Relaxed point defects in CrZr15N18O6 (R3)

Each is one defect in a periodic cell, named by the atoms that it adds and removes. Nearby atoms may have rearranged, and its site needn't be the most stable one. Unless it was free, the lattice is the bulk crystal's, which may come from another functional.

One N vacancy (Cr2N35O12Zr30, net moment 3 μB), relaxed in r2SCAN:
79
Lattice="7.1252 4.1137 -5.8732 -7.1252 4.1137 -5.8732 0 8.2275 5.8732" pbc="T T T"
Zr -0.225 6.059 -8.612
Zr 1.978 9.174 -8.62
N -1.886 7.434 -8.365
N 1.634 7.029 -8.337
N 0.22 10.259 -8.303
N -3.493 5.841 -6.672
N 3.835 6.404 -6.687
N -0.364 12.477 -6.669
N -0.246 6.222 -6.396
N -1.703 9.466 -6.43
Zr 1.79 6.964 -6.306
N 1.846 8.992 -6.271
Zr -1.99 7.33 -6.173
Zr 0.147 10.423 -6.14
Zr 1.45 13.653 -6.067
Zr -5.422 6.777 -6.03
Zr -0.037 4.13 -5.883
Cr 7.069 4.146 -5.846
O -3.905 8.232 -5.239
O 1.897 11.565 -5.235
O 1.913 5.073 -5.107
N 5.574 4.973 -4.898
N 0.03 14.674 -4.858
N -5.555 5.082 -4.832
N -1.525 7.404 -3.954
N -0.15 10.023 -3.927
N -0.363 4.198 -3.717
N 3.645 9.951 -3.71
N -3.317 10.501 -3.718
O -3.228 4.117 -3.587
O 5.208 7.496 -3.627
O -1.97 13.091 -3.584
Zr -3.303 8.357 -3.203
Zr 1.696 10.873 -3.167
Zr 1.465 5.217 -3.052
Zr -1.726 5.545 -2.777
Cr -0.334 8.39 -2.804
Zr -1.5 11.18 -2.784
Zr 5.338 5.406 -2.744
Zr 3.413 8.187 -2.564
O 1.931 3.394 -2.283
N 3.251 6.085 -2.313
O -5.196 8.98 -2.324
O 3.19 12.34 -2.324
N -3.659 6.53 -2.196
N 0.32 12.23 -2.186
N 0.085 6.481 -2.072
N 1.512 8.972 -2.127
N -1.574 9.061 -1.904
N 5.519 11.402 -1.053
N -0.035 1.81 -1.041
N -5.529 11.48 -1.038
O -1.926 4.89 -0.707
O -1.953 11.577 -0.674
O 3.9 8.27 -0.601
Zr 3.913 12.482 -0.23
Zr -3.57 6.177 -0.008
Zr 3.525 6.172 0.037
Zr -1.462 2.847 0.124
Zr -0.19 6.075 0.204
Zr 5.416 9.71 0.157
Zr -3.95 12.209 0.163
Zr 1.934 9.165 0.25
Zr -1.822 9.502 0.308
N -1.888 7.434 0.443
N 0.217 10.267 0.441
N 1.634 7.035 0.461
N 0.335 4.032 0.724
N -3.846 10.05 0.762
N 3.438 10.672 0.754
N -0.235 6.217 2.395
N 1.843 9.063 2.411
N -1.652 9.438 2.42
Zr 1.748 6.986 2.707
Zr -1.993 7.309 2.689
Zr 0.174 10.387 2.699
Zr 0.009 4.129 2.899
Zr -3.56 10.283 2.902
Zr 3.557 10.286 2.916
